Relaxed point defects in Mg2Si2As3P (C2)

Each is one defect in a periodic cell, named by the atoms that it adds and removes. Nearby atoms may have rearranged, and its site needn't be the most stable one. Unless it was free, the lattice is the bulk crystal's, which may come from another functional.

One Mg vacancy (As24Mg15P8Si16, net moment 2 μB), relaxed in r2SCAN:
63
Lattice="0 -11.7698 0 -9.2323 5.8849 -5.1285 14.8089 -11.7698 -5.1534" pbc="T T T"
Mg 3.719 -11.786 -9.603
Mg 3.772 -5.842 -9.472
As 7.763 -16.227 -8.825
As 1.783 -13.321 -8.791
As 7.781 -10.33 -8.817
As 1.781 -7.397 -8.822
Si 5.955 -8.905 -8.379
Si 5.941 -14.799 -8.337
Si 0.011 -11.836 -8.317
P 10.174 -13.023 -7.712
P 4.158 -10.095 -7.737
P -1.82 -1.249 -7.681
P 4.275 -16.05 -7.524
Si 8.354 -17.716 -7.103
Si 8.354 -11.824 -7.089
Si 2.404 -8.837 -7.051
Si 2.415 -3.078 -7.085
As 6.568 -13.279 -6.642
As 0.61 -10.32 -6.593
As 6.57 -7.452 -6.61
As 0.576 -4.489 -6.601
Mg 4.595 -11.774 -5.851
Mg 10.625 -14.704 -5.839
Mg -1.388 -8.833 -5.846
Mg 10.629 -8.825 -5.835
Mg -1.383 -2.963 -5.834
As 2.755 -13.527 -5.152
As 3.072 -7.54 -5.161
As -3.233 -4.708 -5.155
As 8.807 -16.47 -5.147
As 8.764 -10.545 -5.146
As -3.228 1.202 -5.131
Mg 6.933 -14.751 -4.541
Mg 0.935 -11.768 -4.452
Mg 1.078 -5.933 -4.483
Mg -5.054 -8.829 -4.432
Mg 6.896 -8.811 -4.394
Mg -5.057 -2.955 -4.424
As 4.967 -10.379 -3.677
As -0.98 -7.408 -3.693
As 4.951 -4.494 -3.705
As -1.033 -1.529 -3.68
Si 9.208 -11.848 -3.213
Si 3.195 -8.89 -3.233
Si -2.79 -5.964 -3.211
Si 3.155 -3.03 -3.219
Si -2.808 -0.072 -3.173
P 7.385 -13.075 -2.62
P 1.385 -10.093 -2.581
P -4.622 -7.154 -2.567
P 1.359 -4.228 -2.578
Si 5.582 -11.873 -1.971
Si -0.431 -8.901 -1.952
Si -0.448 -3.019 -1.955
Si 5.562 -5.977 -1.947
As 3.808 -13.336 -1.479
As 3.79 -7.438 -1.46
As -2.232 -4.47 -1.477
As -2.206 -10.359 -1.432
Mg 1.839 -11.772 -0.706
Mg 1.83 -5.893 -0.7
As -0.01 -7.631 -0.009
As -0.023 -1.73 -0.022
